Relaxed crystal structures

Lu(OH)2Br (P21/m), relaxed in r2SCAN+D4:
{"group": "P2_1/m", "cell": {"a": 6.198, "b": 3.567, "c": 6.863, "beta": 104.81}, "sites": [["Lu", "2e", 0.2213, 0.25, 0.4015], ["O", "2e", 0.0419, 0.25, 0.652], ["O", "2e", 0.6071, 0.25, 0.4158], ["H", "2e", 0.1274, 0.25, 0.7916], ["H", "2e", 0.6241, 0.25, 0.2795], ["Br", "2e", 0.7224, 0.25, 0.9206]]}

LuOCl (P4/nmm), relaxed in r2SCAN+D4:
{"group": "P4/nmm", "origin": 2, "cell": {"a": 3.799, "c": 6.624}, "sites": [["Lu", "2c", 0.25, 0.25, 0.1654], ["O", "2a", 0.75, 0.25, 0], ["Cl", "2c", 0.25, 0.25, 0.6304]]}

LuOCl (R-3m), relaxed in r2SCAN+D4:
{"group": "R-3m", "cell": {"a": 3.692, "c": 27.968}, "sites": [["Lu", "6c", 0, 0, 0.1166], ["O", "6c", 0, 0, 0.1965], ["Cl", "6c", 0, 0, 0.3887]]}

Lu(OH)Cl2 (C2/m), relaxed in r2SCAN+D4:
{"group": "C2/m", "cell": {"a": 6.691, "b": 10.881, "c": 5.91, "beta": 90.83}, "sites": [["Lu", "4g", 0, 0.1576, 0], ["O", "4i", 0.1044, 0, 0.1893], ["H", "4i", 0.1921, 0, 0.3197], ["Cl", "8j", 0.182, 0.325, 0.2473]]}

Lu(OH)Cl2 (P-1), relaxed in r2SCAN+D4:
{"group": "P-1", "cell": {"a": 6.647, "b": 6.249, "c": 6.963, "alpha": 81.37, "beta": 126.17, "gamma": 117.46}, "sites": [["Lu", "2i", 0.843, 0.1478, 0.0101], ["O", "2i", 0.2397, 0.1459, 0.1923], ["H", "2i", 0.419, 0.2556, 0.3352], ["Cl", "2i", 0.6587, 0.8732, 0.245], ["Cl", "2i", 1.1002, 0.5622, 0.2909]]}

Lu(OH)Cl2 (C2/m), relaxed in r2SCAN+D4:
{"group": "C2/m", "cell": {"a": 12.611, "b": 3.846, "c": 8.469, "beta": 109.86}, "sites": [["Lu", "2a", 0, 0, 0], ["Lu", "2c", 0, 0, 0.5], ["O", "4i", 0.0487, 0, 0.2758], ["H", "4i", 0.1303, 0, 0.315], ["Cl", "4i", 0.1448, 0.5, 0.0334], ["Cl", "4i", 0.148, 0.5, 0.6139]]}

Lu(OH)Br2 (P-1), relaxed in r2SCAN+D4:
{"group": "P-1", "cell": {"a": 6.856, "b": 6.37, "c": 7.316, "alpha": 83.49, "beta": 125.34, "gamma": 116.06}, "sites": [["Lu", "2i", 0.8414, 0.1446, 0.0046], ["O", "2i", 0.2241, 0.1426, 0.1837], ["H", "2i", 0.3917, 0.2503, 0.3214], ["Br", "2i", 0.6607, 0.8623, 0.2399], ["Br", "2i", 0.1069, 0.5709, 0.3005]]}

Lu(OH)Cl2 (P21/m), relaxed in r2SCAN+D4:
{"group": "P2_1/m", "cell": {"a": 6.69, "b": 3.595, "c": 7.157, "beta": 102.45}, "sites": [["Lu", "2e", 0.2603, 0.25, 0.3849], ["Cl", "2e", 0.0663, 0.25, 0.6971], ["O", "2e", 0.6154, 0.25, 0.4338], ["H", "2e", 0.6542, 0.25, 0.3111], ["Cl", "2e", 0.669, 0.25, 0.8686]]}

Lu(OH)Br2 (P21/m), relaxed in r2SCAN+D4:
{"group": "P2_1/m", "cell": {"a": 6.853, "b": 3.707, "c": 7.988, "beta": 106}, "sites": [["Lu", "2e", 0.262, 0.25, 0.3918], ["Br", "2e", 0.0876, 0.25, 0.697], ["O", "2e", 0.6129, 0.25, 0.4493], ["H", "2e", 0.6478, 0.25, 0.3398], ["Br", "2e", 0.6785, 0.25, 0.8578]]}
